Relaxed surfaces of NaCuO2 (Cmcm)

Miller indices refer to the conventional cell with roughly a = 3.6 Å, b = 10.8 Å, c = 5.3 Å. A slab's termination, or an adsorbate's site, needn't be the most stable one. Unless it was free, the lattice is the bulk crystal's, which may come from another functional.

A (110) slab (8 Cu, 8 Na and 16 O atoms), relaxed in r2SCAN+U:
32
Lattice="5.3308 0 0 0 5.7015 0 0 0 26.9433" pbc="T T F"
Na 3.998 2.836 7.598
O 0.017 4.542 8.124
O 2.648 4.542 8.124
Cu 3.998 0.011 8.411
Cu 1.333 0.059 8.377
O 2.688 1.245 8.677
O 5.308 1.245 8.677
Na 1.333 2.998 9.383
Na 3.998 1.629 10.792
O 0.032 3.399 11.428
O 2.633 3.399 11.428
Cu 1.333 4.617 11.791
Cu 3.998 4.553 11.768
O 2.698 0.07 12.134
O 5.298 0.07 12.134
Na 1.333 1.844 12.771
Na 3.998 0.507 14.173
O 0.033 2.28 14.81
O 2.633 2.28 14.81
Cu 3.998 3.435 15.152
Cu 1.333 3.499 15.176
O 2.698 4.654 15.515
O 5.298 4.654 15.515
Na 1.333 0.722 16.151
Na 3.998 5.054 17.561
O 0.023 1.106 18.266
O 2.643 1.106 18.266
Cu 1.333 2.34 18.532
Cu 3.998 2.292 18.566
O 2.682 3.51 18.82
O 5.314 3.51 18.82
Na 1.333 5.216 19.345

A (010) slab (6 Cu, 6 Na and 12 O atoms), relaxed in r2SCAN+U:
24
Lattice="3.5688 0 0 0 5.3308 0 0 0 30.2342" pbc="T T F"
Na 0 1.333 7.666
O 1.784 0.051 8.465
O 1.784 2.614 8.465
Cu 1.784 3.998 9.65
Cu 1.784 1.333 9.758
O 1.784 2.712 10.941
O 1.784 5.284 10.941
Na 0 3.998 11.992
Na 1.784 1.333 12.826
O 0 0.034 13.879
O 0 2.632 13.879
Cu 0 3.998 15.083
Cu 0 1.333 15.152
O 0 2.699 16.355
O 0 5.297 16.355
Na 1.784 3.998 17.408
Na 0 1.333 18.242
O 1.784 0.047 19.293
O 1.784 2.618 19.293
Cu 1.784 3.998 20.477
Cu 1.784 1.333 20.584
O 1.784 2.717 21.769
O 1.784 5.28 21.769
Na 0 3.998 22.568

A (133) slab (16 Cu, 16 Na and 32 O atoms), relaxed in r2SCAN+U:
64
Lattice="7.6144 0 0 0.0876 9.2946 0 0 0 26.1299" pbc="T T F"
O 2.465 0.734 7.35
Cu 6.231 5.755 7.722
O 0.417 5.465 7.824
Na 2.423 6.687 7.76
O 3.498 1.442 7.976
O 4.402 5.55 8.027
Cu 7.532 3.822 8.365
Na 3.099 3.7 8.501
O 6.821 2.225 8.921
Na 7.208 9.143 8.91
Cu 2.737 0.185 9.057
O 6.006 7.212 9.085
O 1.766 8.062 9.536
Cu 5.002 5.843 9.747
O 1.169 3.567 9.769
Na 0.318 6.192 10.083
Na 4.901 1.994 10.408
O 4.16 4.375 10.435
Cu 0.174 2.206 10.457
O 3.487 0.128 10.703
O 6.806 0.787 11.076
Cu 2.584 7.97 11.2
O 5.861 5.932 11.376
Na 5.495 8.23 11.461
Na 2.219 4.085 11.787
O 1.696 6.51 11.838
Cu 5.076 4.411 12.003
O 0.966 2.166 12.117
O 4.249 2.879 12.537
Cu 0.03 0.717 12.688
O 3.441 7.96 12.799
Na 2.933 1.039 12.888
Na 7.278 6.177 13.242
O 6.857 8.55 13.331
Cu 2.567 6.498 13.442
O 5.962 4.337 13.593
O 1.631 5.049 14.013
Cu 5.135 2.804 14.127
O 0.9 0.706 14.291
Na 0.378 3.131 14.343
Na 4.804 8.281 14.669
O 4.35 1.284 14.754
Cu 0.1 8.54 14.93
O 3.405 6.429 15.054
O 6.724 7.088 15.427
O 6.051 2.841 15.695
Cu 2.422 5.009 15.673
Na 5.31 5.221 15.721
Na 2.279 1.023 16.046
Cu 5.209 1.372 16.383
O 1.427 3.649 16.36
O 0.919 8.448 16.594
O 4.205 0.003 17.045
Cu 7.474 7.03 17.073
O 3.39 4.991 17.209
Na 3.091 7.367 17.22
Na 7.112 3.516 17.629
Cu 2.679 3.394 17.765
O 5.809 1.665 18.103
O 6.713 5.773 18.153
O 2.179 1.75 18.306
Na 0.174 0.529 18.369
Cu 3.98 1.461 18.408
O 0.132 6.481 18.78

A (001) slab (12 Cu, 12 Na and 24 O atoms), relaxed in r2SCAN+U:
48
Lattice="5.7015 0 0 2.2338 6.779 0 0 0 30.8784" pbc="T T F"
O 1.089 1.508 7.92
O 4.615 2.184 8.473
Na 3.603 4.311 8.947
Cu 5.574 0.673 8.968
Cu 6.229 2.876 8.984
Na 2.778 1.017 9.083
O 3.274 6.362 9.941
O 2.083 3.085 9.985
O 4.371 0.148 10.217
O 5.484 3.963 10.228
Cu 6.762 3.508 11.437
Cu 2.19 6.637 11.427
Na 4.012 2.418 11.463
Na 5.084 5.814 11.503
O 4.497 0.345 12.751
O 2.239 3.047 12.763
O 5.59 3.823 12.789
O 3.379 6.387 12.791
Cu 5.656 0.003 14.105
Na 2.712 0.983 14.115
Cu 6.765 3.418 14.107
Na 3.825 4.377 14.139
O 2.293 2.999 15.382
O 3.413 6.401 15.4
O 4.522 0.378 15.478
O 5.642 3.78 15.496
Na 4.11 2.402 16.739
Cu 1.17 3.361 16.771
Na 5.223 5.796 16.764
Cu 2.279 6.776 16.773
O 4.557 0.392 18.088
O 2.346 2.956 18.09
O 5.697 3.732 18.116
O 3.439 6.434 18.127
Na 2.852 0.965 19.376
Cu 1.173 3.271 19.441
Na 3.923 4.361 19.415
Cu 5.745 0.142 19.451
O 2.451 2.816 20.651
O 3.564 6.631 20.662
O 4.661 0.417 20.938
O 5.852 3.694 20.893
Na 5.157 5.762 21.795
Na 4.332 2.467 21.932
Cu 1.707 3.903 21.894
Cu 2.361 6.106 21.91
O 3.32 4.595 22.405
O 6.846 5.271 22.958

A (061) slab (14 Cu, 14 Na and 28 O atoms), relaxed in r2SCAN+U:
56
Lattice="3.5688 0 0 -1.7844 16.8843 0 0 0 28.5651" pbc="T T F"
Na 1.784 15.441 7.644
O 0 13.939 8.016
Cu 0 12.301 8.817
O 0 16.402 8.824
Na 0 3.664 9.341
O 0 10.724 9.452
Cu 0 14.788 9.647
O 1.784 2.16 9.705
Cu 1.784 0.474 10.385
O 0 13.125 10.409
O 1.784 4.591 10.518
Na 0 8.776 10.792
Na 1.784 11.501 10.924
O 0 15.724 11.2
Cu 1.784 2.97 11.338
O 1.784 7.23 11.395
O 1.784 1.278 12.018
Cu 1.784 5.541 12.075
O 1.784 9.672 12.241
Na 0 13.846 12.608
Na 1.784 16.632 12.629
O 1.784 3.905 12.896
Cu 1.784 8.034 13.02
O 1.784 12.265 13.123
O 1.784 6.351 13.704
Cu 1.784 10.581 13.818
O 1.784 14.728 13.958
Na 1.784 1.997 14.267
Na 0 4.789 14.298
O 1.784 8.943 14.607
Cu 1.784 13.089 14.747
O 0 0.435 14.861
O 1.784 11.406 15.442
Cu 1.784 15.636 15.546
O 0 2.881 15.669
Na 1.784 7.038 15.936
Na 0 9.825 15.957
O 1.784 13.998 16.324
Cu 0 1.245 16.49
O 0 5.508 16.547
Cu 0 3.816 17.227
O 1.784 16.44 17.17
O 0 7.947 17.365
Na 1.784 12.169 17.641
Na 0 14.894 17.773
O 0 2.194 18.047
Cu 0 6.312 18.18
O 0 10.545 18.156
O 0 4.626 18.86
Cu 0 8.882 18.918
O 0 12.946 19.113
Na 1.784 3.122 19.224
O 0 7.268 19.741
Cu 0 11.369 19.748
O 0 9.732 20.549
Na 1.784 8.229 20.921

A (132) slab (12 Cu, 12 Na and 24 O atoms), relaxed in r2SCAN+U:
48
Lattice="7.6144 0 0 2.5966 7.3609 0 0 0 25.8827" pbc="T T F"
O 5.138 0.928 7.435
Na 2.882 1.021 7.617
O 9.512 6.307 7.573
Cu 6.958 0.734 7.703
O 6.843 2.528 8.019
O 0.953 0.414 8.627
Cu 5.348 2.022 8.895
Na 7.587 6.148 8.899
Cu 2.799 6.135 9.109
Na 8.271 2.72 9.62
O 1.76 4.706 9.581
O 3.882 1.317 9.7
O 5.879 2.485 10.636
O 3.587 5.862 10.758
Na 2.119 0.466 10.925
Cu 4.968 0.939 11.108
Cu 2.593 4.378 11.148
O 6.78 6.643 11.276
Na 5.437 4.622 11.386
O 1.669 2.852 11.572
O 5.975 0.454 12.556
Na 7.28 2.347 12.674
O 3.476 4.087 12.718
Cu 7.684 6.236 12.805
Cu 2.615 2.515 13.078
O 6.822 4.664 13.165
Na 3.019 6.404 13.208
O 1.727 0.936 13.327
O 8.63 5.899 14.311
Na 4.862 4.128 14.497
O 3.518 2.108 14.607
Cu 7.706 4.373 14.735
Cu 2.734 0.451 14.775
Na 5.583 0.924 14.957
O 6.712 2.889 15.124
O 4.42 6.266 15.247
O 3.82 0.073 16.183
O 8.538 4.045 16.302
Na 9.642 6.03 16.263
Cu 7.5 2.616 16.773
Na 2.711 2.602 16.984
Cu 4.951 6.729 16.987
O 6.749 0.976 17.256
O 3.456 6.223 17.864
Cu 0.744 0.656 18.179
Na 4.82 0.369 18.266
O 8.401 2.444 18.31
O 2.564 0.462 18.448

A (113) slab (14 Cu, 14 Na and 28 O atoms), relaxed in r2SCAN+U:
56
Lattice="5.7015 0 0 2.3508 11.4811 0 0 0 25.7157" pbc="T T F"
O 1.178 3.066 7.56
Na 6.554 10.755 7.57
Cu 5.571 4.228 7.945
O 2.301 9.164 7.92
O 4.707 9.742 8.246
Cu 5.856 1.902 8.438
O 3.965 4.728 8.612
Na 6.226 7.841 8.782
Na 2.946 2.74 9.079
O 6.164 5.499 9.148
O 4.57 0.885 9.248
Cu 3.471 8.886 9.202
O 1.287 1.413 9.831
Cu 4.851 4.787 10.202
O 2.308 7.982 10.3
Na 5.085 11.044 10.269
O 4.695 8.647 10.548
Cu 5.665 0.574 10.726
Na 2.037 5.633 10.714
O 3.538 3.922 11.155
Cu 3.515 7.805 11.647
O 5.873 4.593 11.698
O 6.827 11.158 11.762
Na 6.441 8.632 12.015
O 1.123 0.357 12.115
Na 1.674 2.733 12.101
Cu 4.631 3.619 12.594
O 2.286 6.923 12.67
O 4.649 7.56 13.046
Cu 2.304 10.864 13.121
Na 2.911 0.269 13.614
O 3.462 2.645 13.601
Na 6.196 5.851 13.7
O 5.81 3.325 13.954
O 6.764 9.89 14.018
Cu 3.421 6.678 14.069
O 3.397 10.561 14.561
Cu 4.621 2.428 14.99
Na 4.898 8.85 15.002
O 2.241 5.836 15.168
Na 1.85 3.439 15.447
O 4.627 6.502 15.416
Cu 2.084 9.697 15.514
O 3.297 1.589 15.885
O 5.716 2.117 16.467
Cu 3.464 5.597 16.513
Na 1.639 0.262 16.637
O 6.473 8.984 16.568
Na 6.411 6.642 16.934
O 2.97 9.755 17.104
Cu 4.43 1.1 17.278
O 2.228 4.741 17.469
O 4.635 5.319 17.796
Cu 7.066 10.255 17.771
Na 6.083 3.728 18.146
O 5.757 11.417 18.156

A (150) slab (12 Cu, 12 Na and 24 O atoms), relaxed in r2SCAN+U:
48
Lattice="5.3308 0 0 0 10.4367 0 0 0 26.1946" pbc="T T F"
Na 1.333 7.818 7.548
O 0.026 9.662 7.572
O 2.64 9.662 7.572
Cu 1.333 0.023 8.526
Cu 3.998 10.393 8.494
O 0.049 6.67 9.275
O 2.616 6.67 9.275
Na 1.333 4.784 9.448
O 2.694 0.761 9.504
O 5.302 0.761 9.504
Na 3.998 2.541 9.788
Cu 3.998 7.328 10.26
Cu 1.333 7.387 10.345
Na 1.333 1.568 11.141
O 0.037 3.722 11.121
O 2.629 3.722 11.121
Na 3.998 10.059 11.299
O 2.711 8.024 11.354
O 5.285 8.024 11.354
Cu 1.333 4.36 12.228
Cu 3.998 4.353 12.152
O 0.031 0.639 12.941
O 2.634 0.639 12.941
Na 1.333 8.951 12.986
Na 3.998 7.105 13.208
O 2.696 4.98 13.254
O 5.3 4.98 13.254
Cu 1.333 1.267 14.043
Cu 3.998 1.259 13.967
O 0.046 8.032 14.841
O 2.62 8.032 14.841
Na 1.333 5.997 14.895
O 2.702 1.898 15.073
O 5.294 1.898 15.073
Na 3.998 4.052 15.053
Cu 3.998 8.669 15.849
Cu 1.333 8.728 15.934
Na 1.333 3.078 16.407
Na 3.998 0.835 16.746
O 0.029 4.858 16.69
O 2.637 4.858 16.69
O 2.715 9.386 16.919
O 5.282 9.386 16.919
Cu 3.998 5.597 17.669
Cu 1.333 5.663 17.7
O 2.691 6.394 18.622
O 5.305 6.394 18.622
Na 3.998 8.238 18.647

A (041) slab (10 Cu, 10 Na and 20 O atoms), relaxed in r2SCAN+U:
40
Lattice="3.5688 0 0 -1.7844 11.958 0 0 0 27.3561" pbc="T T F"
Na 1.784 11.749 7.605
O 0 10.191 7.776
Cu 0 8.458 8.339
O 0 6.807 8.747
O 1.784 0.559 8.917
Cu 0 10.805 9.507
Na 0 4.69 9.783
O 0 9.051 10.029
O 1.784 3.058 10.162
Na 1.784 7.362 10.304
Cu 1.784 1.292 10.592
O 0 11.514 11.177
O 1.784 5.355 11.348
Cu 1.784 3.624 11.885
O 1.784 1.859 12.32
Na 0 9.445 12.301
O 1.784 7.796 12.593
Na 0 0.24 12.705
Cu 1.784 6.03 13.04
O 1.784 4.293 13.586
O 1.784 10.117 13.77
Cu 1.784 8.38 14.316
Na 1.784 2.212 14.651
O 1.784 6.615 14.763
O 0 0.593 15.036
Na 0 4.966 15.055
Cu 1.784 10.786 15.471
O 1.784 9.055 16.008
O 0 2.896 16.18
Cu 0 1.161 16.764
Na 1.784 7.048 17.052
O 1.784 11.352 17.194
O 0 5.36 17.327
Na 0 9.72 17.573
Cu 0 3.605 17.849
O 0 1.893 18.44
O 0 7.604 18.609
Cu 0 5.952 19.018
O 0 4.219 19.58
Na 1.784 2.661 19.752

A (221) slab (14 Cu, 14 Na and 28 O atoms), relaxed in r2SCAN+U:
56
Lattice="5.7015 0 0 -1.1169 11.1874 0 0 0 25.566" pbc="T T F"
Na 2.843 1.087 7.552
O 1.194 5.22 7.567
O 4.552 2.613 7.704
Cu 0.185 3.866 7.679
Cu -0.029 1.32 8.388
O 1.264 2.605 8.363
O 3.389 11.13 8.459
Na 2.973 4.149 8.551
Na 1.612 7.028 8.939
O 1.199 0.123 8.986
Cu 4.592 9.918 9.088
O 3.383 8.571 9.228
O 0.066 8.719 9.8
Cu 4.55 7.383 9.943
O 3.411 5.965 10.027
Na 1.847 10.192 10.069
Na 1.638 1.996 10.7
O 0.067 6.266 10.715
O 3.406 3.498 10.841
Cu 4.625 4.852 10.797
O 0.073 3.649 11.542
O 3.408 0.884 11.636
Cu 4.559 2.296 11.57
Na 1.844 5.151 11.698
Na 0.506 8.113 12.215
O 0.074 1.161 12.308
O 2.28 9.601 12.436
Cu 3.503 10.945 12.386
O 4.656 9.748 13.13
Cu 3.433 8.404 13.18
O 2.277 7 13.258
Na 1.845 0.048 13.351
Na 0.507 3.01 13.868
O 4.644 7.277 13.93
O 2.278 4.512 14.024
Cu 3.493 5.865 13.996
O 4.647 4.663 14.725
Cu 3.427 3.309 14.769
O 2.284 1.895 14.851
Na 0.713 6.165 14.866
O 4.641 2.196 15.539
Na -0.614 9.157 15.497
Cu 3.503 0.778 15.623
O 1.167 10.629 15.766
O 3.553 10.777 16.338
Cu 2.343 9.431 16.478
Na 0.739 1.133 16.627
O 1.152 8.038 16.58
Na 5.079 4.012 17.015
O 3.546 8.218 17.107
O 1.087 5.556 17.203
Cu 2.38 6.841 17.178
Cu 2.166 4.295 17.887
O 3.5 5.548 17.862
O 1.156 2.941 17.999
Na -0.493 7.074 18.014

A (100) slab (12 Cu, 12 Na and 24 O atoms), relaxed in r2SCAN+U:
48
Lattice="5.3308 0 0 0 10.8302 0 0 0 23.7419" pbc="T T F"
Cu 1.333 0.008 7.489
O 2.675 1.23 7.519
O 5.321 1.23 7.519
Na 1.333 2.971 7.528
Na 3.998 7.859 7.528
O 0.01 9.6 7.519
O 2.655 9.6 7.519
Cu 3.998 10.822 7.489
O 0.033 4.179 9.11
O 2.632 4.179 9.11
Cu 1.333 5.45 9.132
Cu 3.998 5.381 9.132
O 2.699 6.651 9.11
O 5.297 6.651 9.11
Na 3.998 2.256 9.199
Na 1.333 8.574 9.199
Cu 1.333 0.034 11.03
O 2.698 1.239 11.043
O 5.298 1.239 11.043
Na 1.333 3.112 10.958
Na 3.998 7.718 10.958
O 0.033 9.592 11.043
O 2.633 9.592 11.043
Cu 3.998 10.796 11.03
O 0.033 4.176 12.699
O 2.633 4.176 12.699
Cu 1.333 5.449 12.711
Cu 3.998 5.381 12.711
O 2.698 6.654 12.699
O 5.298 6.654 12.699
Na 3.998 2.303 12.784
Na 1.333 8.527 12.784
Na 1.333 3.159 14.543
Na 3.998 7.671 14.543
Cu 1.333 0.035 14.61
O 2.699 1.236 14.632
O 5.297 1.236 14.632
O 0.033 9.594 14.632
O 2.632 9.594 14.632
Cu 3.998 10.796 14.61
Na 3.998 2.444 16.214
O 0.01 4.185 16.223
O 2.655 4.185 16.223
O 2.675 6.645 16.223
O 5.321 6.645 16.223
Na 1.333 8.386 16.214
Cu 1.333 5.423 16.253
Cu 3.998 5.407 16.253

A (131) slab (10 Cu, 10 Na and 20 O atoms), relaxed in r2SCAN+U:
40
Lattice="6.4151 0 0 2.978 7.0079 0 0 0 25.5291" pbc="T T F"
O 1.82 0.852 7.585
Cu 7.238 2.33 7.766
O 6.235 3.721 7.843
Na 8.104 5.078 8.044
Na 5.119 5.67 8.436
O 7.085 6.953 8.62
Cu 3.074 1.418 8.782
O 2.041 2.924 8.935
O 2.977 6.002 9.714
Cu 5.296 0.434 9.89
O 4.242 1.897 10.114
Na 6.256 3.196 10.237
Na 3.105 3.818 10.792
O 5.15 5.106 10.833
Cu 4.088 6.563 11.049
O 6.42 0.988 11.212
O 7.424 4.144 12.01
Cu 6.303 5.572 12.162
O 2.255 0.017 12.387
Na 4.324 1.307 12.496
Na 1.099 1.936 13.033
O 3.167 3.226 13.142
Cu 2.097 4.679 13.367
O 7.391 6.107 13.519
O 5.418 2.255 14.317
Cu 4.313 3.688 14.48
O 3.25 5.145 14.696
Na 5.296 6.433 14.737
Na 5.581 0.047 15.293
O 1.181 1.346 15.415
Cu 6.542 2.809 15.639
O 5.423 4.249 15.815
O 3.382 0.319 16.594
Cu 2.349 1.825 16.747
O 7.73 3.298 16.91
Na 3.282 4.581 17.093
Na 6.711 5.173 17.486
O 8.581 6.53 17.686
Cu 4.599 0.913 17.764
O 3.602 2.392 17.944

A (031) slab (16 Cu, 16 Na and 32 O atoms), relaxed in r2SCAN+U:
64
Lattice="3.5688 0 0 0 19.3145 0 0 0 27.5829" pbc="T T F"
Na 0 0.843 7.584
O 1.784 18.588 7.573
Cu 1.784 16.8 7.919
O 1.784 15.111 8.128
Na 1.784 12.878 8.855
O 1.784 1.443 8.985
O 0 11.187 9.043
Cu 0 9.397 9.371
Cu 1.784 18.988 9.365
O 0 7.704 9.582
Na 0 15.473 9.729
O 1.784 17.182 9.669
Na 0 5.461 10.341
O 1.784 3.776 10.523
O 0 13.347 10.51
Cu 1.784 1.969 10.736
Cu 0 11.569 10.83
O 1.784 0.175 11.108
O 0 9.767 11.122
Na 1.784 8.045 11.18
O 1.784 5.914 11.982
Na 1.784 17.295 11.969
O 0 15.617 12.053
Cu 1.784 4.127 12.301
Cu 0 13.812 12.274
O 1.784 2.323 12.52
O 0 12.021 12.599
Na 0 0.661 12.706
Na 0 9.836 13.424
O 1.784 8.179 13.525
O 0 17.77 13.51
Cu 1.784 6.37 13.745
Cu 0 15.981 13.838
O 1.784 4.581 14.073
O 0 14.172 14.058
Na 1.784 12.515 14.159
Na 1.784 2.375 14.877
O 1.784 10.33 14.984
O 0 0.713 15.062
Cu 1.784 8.539 15.309
Cu 0 18.224 15.282
O 1.784 6.734 15.53
Na 0 5.056 15.614
O 0 16.437 15.601
Na 0 14.306 16.403
O 0 2.862 16.475
O 1.784 12.584 16.461
Cu 0 1.068 16.847
Cu 1.784 10.782 16.753
O 1.784 9.004 17.073
O 0 18.575 17.06
Na 1.784 16.89 17.242
O 0 5.169 17.914
Na 1.784 6.878 17.854
O 1.784 14.647 18.001
Cu 0 3.363 18.218
Cu 1.784 12.954 18.212
O 1.784 11.164 18.54
O 0 1.593 18.598
Na 0 9.473 18.728
O 0 7.24 19.455
Cu 0 5.551 19.664
Na 1.784 2.194 19.999
O 0 3.763 20.01

A (152) slab (14 Cu, 14 Na and 28 O atoms), relaxed in r2SCAN+U:
56
Lattice="7.8054 0 0 2.009 8.679 0 0 0 25.6447" pbc="T T F"
O 2.813 2.863 7.534
Cu 4.581 3.131 7.635
O 6.269 3.433 7.622
Na 8.546 3.834 8.074
Na 6.669 1.316 8.427
O 0.976 1.574 8.975
O 1.923 5.844 8.963
Cu 2.755 1.867 9.057
O 4.566 2.154 9.135
Cu 3.703 6.189 9.105
O 5.366 6.574 9.176
Na 7.615 6.841 9.729
Na 5.783 4.285 9.866
O 6.91 0.199 10.436
O 7.959 4.597 10.43
Cu 0.886 0.637 10.521
Cu 1.92 4.961 10.563
O 2.661 0.997 10.67
O 3.707 5.319 10.669
Na 4.894 1.324 11.263
Na 4.929 7.385 11.403
O 6.1 3.33 11.985
Cu 7.872 3.74 12.034
O 7.15 7.694 11.953
Cu 8.928 8.056 12.068
O 2.894 8.45 12.125
O 1.844 4.105 12.176
Na 4.084 4.444 12.776
Na 2.09 1.804 12.869
O 4.33 2.142 13.469
O 5.289 6.477 13.52
Cu 6.107 2.508 13.611
Cu 7.061 6.871 13.577
O 7.88 2.917 13.66
O 8.838 7.232 13.692
Na 3.254 7.542 14.242
Na 1.28 4.923 14.382
O 2.467 0.929 14.976
O 3.512 5.251 14.975
Cu 4.254 1.286 15.081
Cu 5.287 5.61 15.124
O 6.02 1.65 15.214
O 7.069 6.049 15.209
Na 8.196 1.962 15.778
Na 8.373 8.085 15.916
Cu 2.471 0.059 16.54
O 1.608 4.093 16.51
O 2.816 8.353 16.469
Cu 3.418 4.38 16.588
O 4.251 0.403 16.682
O 5.198 4.674 16.669
Na 7.311 4.931 17.217
Na 5.434 2.413 17.571
O 7.71 2.814 18.022
Cu 1.593 3.116 18.01
O 3.361 3.384 18.111

A (151) slab (14 Cu, 14 Na and 28 O atoms), relaxed in r2SCAN+U:
56
Lattice="6.4151 0 0 -1.4518 9.1809 0 0 0 27.2923" pbc="T T F"
O 1.842 1.656 7.527
Na 0.47 8.628 7.919
Cu 0.842 3.023 8.089
O 4.033 0.379 8.368
O -0.168 4.351 8.501
Cu 3.073 1.822 8.869
Na 1.725 5.492 9.141
O 4.929 8.345 9.217
O 2.03 3.242 9.412
Na 5.118 5.991 9.621
Cu 5.247 0.513 9.698
O 0.719 7.262 10.009
O 4.233 1.91 10.277
Cu -0.375 8.579 10.631
Na -0.159 3.122 10.701
O 3.015 6.038 10.891
O -0.037 0.738 11.127
Na 3.125 3.613 11.411
Cu 1.878 7.377 11.415
O 5.171 4.873 11.759
O 0.801 8.701 12.031
Cu 4.092 6.214 12.346
Na 4.315 0.75 12.435
O 1.021 3.645 12.657
O 2.959 7.535 12.87
Na 1.097 1.228 13.106
Cu -0.109 4.975 13.176
O 3.177 2.471 13.525
O 5.224 6.312 13.767
Cu 2.094 3.808 14.116
Na 0.888 7.555 14.186
O 5.441 1.248 14.422
O 0.964 5.138 14.636
Cu 4.308 2.569 14.946
Na 4.085 8.032 14.857
O 1.185 0.082 15.261
O 3.23 3.91 15.534
Cu 0.108 1.406 15.878
Na 5.275 5.17 15.881
O 2.022 8.045 16.166
O 5.386 2.744 16.401
Na 2.145 5.661 16.592
Cu 2.36 0.204 16.661
O 4.168 6.872 17.015
O 1.267 1.52 17.283
Cu 3.154 8.27 17.594
Na 3.283 2.792 17.671
O -0.044 5.54 17.88
O 3.471 0.437 18.075
Na 0.261 3.291 18.151
Cu -1.088 6.961 18.424
O 2.154 4.431 18.791
O 4.368 8.403 18.925
Cu 1.143 5.76 19.203
Na 1.516 0.155 19.373
O 0.143 7.127 19.766
